Relaxed structures from a DFT study of Si3Ge (P-4m2) with N on 4.17% of the Si sites (1.5×10²¹ cm⁻³); ordered alloy, periodic array of neutral dopants, site beside 4 Si, at the undoped r2SCAN lattice

They can include metastable forms, forms that only their symmetry keeps from distorting, and reference structures, such as a clean host or a free molecule. Many lattices were held, and may come from another functional.

A doped cell (8 Ge, 1 N and 23 Si atoms, net moment 1 μB), relaxed in r2SCAN on the undoped crystal's lattice:
32
Lattice="0 7.7711 5.4926 7.7711 0 -5.4926 0 7.7711 -5.4926" pbc="T T T"
Si 5.831 5.843 -8.25
Si 5.811 7.802 -6.848
Si 5.811 11.626 -6.848
Ge 3.832 7.828 -5.383
Ge 3.832 11.599 -5.383
Si 7.62 1.943 -4.174
Si 3.865 1.943 -4.078
Si 0.045 5.798 -4.125
Si 3.882 5.812 -4.107
Si 7.744 9.714 -4.082
Si 3.693 9.714 -3.773
Si 5.831 5.814 -2.757
Si 1.969 5.963 -2.752
Si 1.969 13.464 -2.752
Si 5.786 1.943 -2.727
Si 5.809 9.714 -2.719
N 2.434 9.714 -2.417
Si 2.069 8.11 -1.553
Si 2.069 11.318 -1.553
Si 1.954 3.946 -1.391
Si 5.831 7.759 -1.404
Si 5.831 11.669 -1.404
Si 1.954 15.481 -1.391
Ge 0.081 7.854 -0.084
Ge 0.081 11.574 -0.084
Ge 0.003 3.911 -0.012
Ge 3.884 7.796 -0.015
Ge 3.884 11.632 -0.015
Ge 0.003 15.517 -0.012
Si 3.882 5.844 1.385
Si 0.045 5.858 1.368
Si 1.919 9.714 2.76

A doped cell (Ge8Si23N), relaxed in r2SCAN on the undoped crystal's lattice:
{"group": "I-42m", "cell": {"a": 10.99, "c": 10.985}, "sites": [["Ge", "16j", 0.001, 0.2441, 0.2558], ["N", "2b", 0, 0, 0.5], ["Si", "2a", 0, 0, 0], ["Si", "4c", 0, 0.5, 0], ["Si", "8i", 0.1085, 0.1085, 0.6052], ["Si", "8i", 0.1277, 0.1277, 0.122], ["Si", "8i", 0.2445, 0.2445, 0.4986], ["Si", "16j", 0.1248, 0.3721, 0.875]]}
